Relaxed structures: K2Ag2ZrS4

One point defect at a time was put into K2Ag2ZrS4: S vacancy; Zr vacancy; Zr-on-Ag antisite (site 1 of 2). The perfect cell has 36 atoms. Its lattice was held, and the atoms relaxed.

K2Ag2ZrS4 (C2), relaxed in PBEsol:
{"group": "C2", "cell": {"a": 5.945, "b": 12.98, "c": 5.93, "beta": 90.0}, "sites": [["Ag", "2a", 0, 0.0001, 0], ["Ag", "2b", 0, 0.5, 0.5], ["K", "4c", 0.2499, 0.75, 0.7378], ["S", "4c", 0.2317, 0.6103, 0.2318], ["S", "4c", 0.2318, 0.3897, 0.7682], ["Zr", "2a", 0, 0.5, 0]]}

A neutral S vacancy in K2Ag2ZrS4 (C2), 36-atom cell, relaxed in PBEsol:
35
Lattice="2.9727 6.4901 -5.9303 2.9727 -6.4901 -5.9303 -11.8902 0 0.0003" pbc="T T T"
Zr -2.892 0.044 -11.779
Ag -5.852 -0.139 -11.573
S -1.436 1.469 -10.503
S 4.402 1.392 -10.406
S -4.061 -1.349 -10.198
Ag 2.983 -0.091 -8.908
Ag -2.217 -0.158 -8.668
K -1.478 3.29 -7.562
K 1.668 -3.401 -7.45
K -4.663 -3.161 -7.545
S 1.568 1.428 -7.44
K -7.434 3.222 -7.323
S -7.389 -5.096 -7.151
S -7.611 -1.464 -7.215
S -4.531 1.575 -7.172
Ag -0.288 -0.151 -6.674
Zr 2.811 -0.005 -5.953
Zr -3.048 0.203 -5.957
Zr 0.076 -6.464 -5.939
Ag -6.043 0.008 -5.819
S -4.239 -1.434 -4.654
S 1.243 -1.346 -4.73
S -1.38 5.092 -4.653
S -1.624 1.508 -4.586
S -7.756 1.394 -4.5
K 1.256 3.099 -4.47
K -4.352 3.299 -4.368
K -7.537 -3.271 -4.268
K -1.43 -3.248 -4.338
Ag -9.231 -0.063 -2.96
Ag -2.814 -0.05 -2.991
S -7.579 -1.348 -1.433
S -4.199 1.499 -1.427
S -1.484 -1.43 -1.317
Ag -5.88 0.089 -0.182

A neutral Zr vacancy in K2Ag2ZrS4 (C2), 36-atom cell, spin-polarized, relaxed in PBEsol:
{"group": "C2", "cell": {"a": 13.267, "b": 12.98, "c": 11.89, "beta": 116.62}, "sites": [["Ag", "2a", 0, 0.5016, 0], ["Ag", "2b", 0, 0.4957, 0.5], ["Ag", "4c", 0.0022, 0.0021, 0.2363], ["Ag", "4c", 0.2316, 0.0035, 0.1128], ["Ag", "4c", 0.2467, 0.4969, 0.3705], ["K", "4c", 0.1217, 0.7681, 0.9354], ["K", "4c", 0.1224, 0.2356, 0.1796], ["K", "4c", 0.1354, 0.7493, 0.4459], ["K", "4c", 0.1364, 0.2443, 0.7008], ["S", "4c", 0.1097, 0.3865, 0.4148], ["S", "4c", 0.1114, 0.8945, 0.1661], ["S", "4c", 0.1114, 0.6121, 0.1934], ["S", "4c", 0.1136, 0.1124, 0.9386], ["S", "4c", 0.1144, 0.8911, 0.6763], ["S", "4c", 0.1181, 0.1061, 0.4432], ["S", "4c", 0.1233, 0.6049, 0.6921], ["S", "4c", 0.1252, 0.3946, 0.9329], ["Zr", "2b", 0, 0.999, 0.5], ["Zr", "4c", 0.0075, 0.4999, 0.7543]]}

A neutral Zr-on-Ag antisite (site 1 of 2) in K2Ag2ZrS4 (C2), 36-atom cell, spin-polarized, relaxed in PBEsol:
36
Lattice="2.9727 6.4901 -5.9303 2.9727 -6.4901 -5.9303 -11.8902 0 0.0003" pbc="T T T"
Ag 0.002 0.001 -11.815
S -4.368 -1.431 -10.5
S 1.616 -1.422 -10.457
S -1.615 1.422 -10.458
S 4.366 1.43 -10.501
Ag -2.987 -0.039 -8.883
Ag 2.988 0.038 -8.883
K -4.366 -3.351 -7.537
K 1.504 -3.225 -7.494
K -1.501 3.226 -7.512
K -7.523 3.347 -7.52
S -1.568 -1.456 -7.306
S -7.462 -1.438 -7.297
S -4.44 1.426 -7.302
S 1.583 1.47 -7.305
Zr -5.945 -0.009 -5.93
Zr -2.921 0.001 -5.931
Ag 0 0.018 -5.93
Zr 2.921 0.001 -5.93
Zr -5.945 6.488 -5.93
S 1.568 -1.456 -4.555
S -4.428 -1.438 -4.563
S -7.45 1.426 -4.559
S -1.582 1.47 -4.555
K -1.504 -3.225 -4.367
K -7.523 -3.351 -4.323
K 1.501 3.226 -4.349
K -4.367 3.347 -4.34
Ag -8.903 -0.039 -2.977
Ag -2.988 0.038 -2.978
S -7.522 -1.431 -1.36
S -1.615 -1.422 -1.403
S -10.275 1.422 -1.402
S -4.366 1.43 -1.36
Zr -2.973 0 0
Ag -0.001 0.001 -0.045
